Relaxed surfaces of ZrO2 (Fm-3m)

Miller indices refer to the conventional cell with roughly a = 5.1 Å. A slab's termination, or an adsorbate's site, needn't be the most stable one. Unless it was free, the lattice is the bulk crystal's, which may come from another functional.

A (111) slab (10 O and 5 Zr atoms), relaxed in r2SCAN:
15
Lattice="3.5987 0 0 -1.7994 3.1166 0 0 0 28.2225" pbc="T T F"
O 1.799 1.039 7.493
Zr 0 0 8.278
O 0 2.078 9.014
O 0 0 10.423
Zr 0 2.078 11.165
O 1.799 1.039 11.899
O 0 2.078 13.379
Zr 1.799 1.039 14.111
O 0 0 14.844
O 1.799 1.039 16.324
Zr 0 0 17.058
O 0 2.078 17.8
O 0 0 19.209
Zr 0 2.078 19.944
O 1.799 1.039 20.73

A (331) slab (20 O and 10 Zr atoms), relaxed in r2SCAN:
30
Lattice="3.5987 0 0 1.7994 7.8432 0 0 0 26.0919" pbc="T T F"
O 1.799 1.439 7.501
Zr 3.599 0.175 7.997
O 3.599 6.779 7.99
O 3.599 4.022 8.618
Zr 1.799 2.886 9.043
O 3.599 1.619 9.356
Zr 3.599 5.724 9.85
O 1.799 7.024 9.788
O 1.799 4.62 10.366
O 1.799 2.128 10.998
Zr 3.599 0.789 11.381
O 3.599 7.451 11.587
O 3.599 4.927 12.162
Zr 1.799 3.779 12.478
O 3.599 2.466 12.74
O 3.599 0.011 13.352
Zr 3.599 6.541 13.614
O 1.799 5.393 13.93
O 1.799 2.869 14.505
Zr 3.599 1.688 14.711
O 1.799 0.349 15.094
O 3.599 5.7 15.726
Zr 1.799 4.596 16.242
O 3.599 3.296 16.304
O 3.599 0.858 16.735
Zr 3.599 7.434 17.049
O 1.799 6.298 17.474
Zr 3.599 2.301 18.095
O 1.799 3.541 18.102
O 1.799 1.038 18.591

A (110) slab (36 O and 18 Zr atoms), relaxed in r2SCAN with the first 24 atoms held:
54
Lattice="3.5987 0 0 0 10.1787 0 0 0 31.1942" pbc="T T F"
O 0 1.272 12.898
Zr 1.799 2.545 12.898
O 0 3.817 12.898
O 0 6.362 12.898
Zr 1.799 7.634 12.898
O 0 8.906 12.898
Zr 0 0 14.697
O 1.799 1.272 14.697
O 1.799 3.817 14.697
Zr 0 5.089 14.697
O 1.799 6.362 14.697
O 1.799 8.906 14.697
O 0 1.272 16.497
Zr 1.799 2.545 16.497
O 0 3.817 16.497
O 0 6.362 16.497
Zr 1.799 7.634 16.497
O 0 8.906 16.497
Zr 0 0 18.296
O 1.799 1.272 18.296
O 1.799 3.817 18.296
Zr 0 5.089 18.296
O 1.799 6.362 18.296
O 1.799 8.906 18.296
O 1.799 3.792 7.548
O 1.799 6.385 7.547
Zr 0 5.088 7.779
O 0 1.39 9.219
O 0 8.788 9.218
Zr 1.799 2.572 9.346
Zr 1.799 7.606 9.344
O 0 3.87 9.385
O 0 6.307 9.383
Zr 0 10.177 10.901
O 1.799 1.26 11.061
O 1.799 3.811 11.106
O 1.799 6.367 11.104
O 1.799 8.919 11.059
Zr 0 5.09 11.182
Zr 1.799 2.544 20.013
O 0 1.267 20.09
O 0 3.823 20.088
O 0 6.374 20.133
O 0 8.894 20.135
Zr 1.799 7.635 20.294
O 1.799 1.327 21.811
O 1.799 3.764 21.81
Zr 0 5.062 21.849
Zr 0 0.028 21.851
O 1.799 6.244 21.975
O 1.799 9.025 21.976
Zr 1.799 2.546 23.415
O 0 1.249 23.647
O 0 3.842 23.646

A (211) slab (20 O and 10 Zr atoms), relaxed in r2SCAN with the first 12 atoms held:
30
Lattice="3.5987 0 0 0 8.815 0 0 0 26.4274" pbc="T T F"
Zr 1.799 0 11.655
O 1.799 2.204 11.655
O 1.799 6.611 11.655
O 0 3.673 12.694
Zr 0 5.877 12.694
O 0 8.08 12.694
O 1.799 0.735 13.733
Zr 1.799 2.938 13.733
O 1.799 5.142 13.733
Zr 0 0 14.772
O 0 2.204 14.772
O 0 6.611 14.772
O 1.799 0.27 7.581
Zr 0 8.59 8.442
O 0 6.508 8.483
O 1.799 3.678 9.574
Zr 1.799 5.89 9.637
O 1.799 7.961 9.768
O 0 0.902 10.316
Zr 0 3.028 10.635
O 0 5.181 10.663
O 1.799 3.634 15.764
Zr 1.799 5.787 15.792
O 1.799 7.913 16.112
O 0 0.854 16.66
Zr 0 2.925 16.791
O 0 5.137 16.853
O 1.799 2.307 17.944
Zr 1.799 0.225 17.985
O 0 8.545 18.847
